Relaxed crystal structures

Ag2TeO4 (Cmmm), relaxed in r2SCAN:
{"group": "Cmmm", "cell": {"a": 6.78, "b": 10.844, "c": 3.044}, "sites": [["Te", "2a", 0, 0, 0], ["Ag", "4f", 0.25, 0.25, 0.5], ["O", "4h", 0.1932, 0, 0.5], ["O", "4i", 0, 0.174, 0]]}
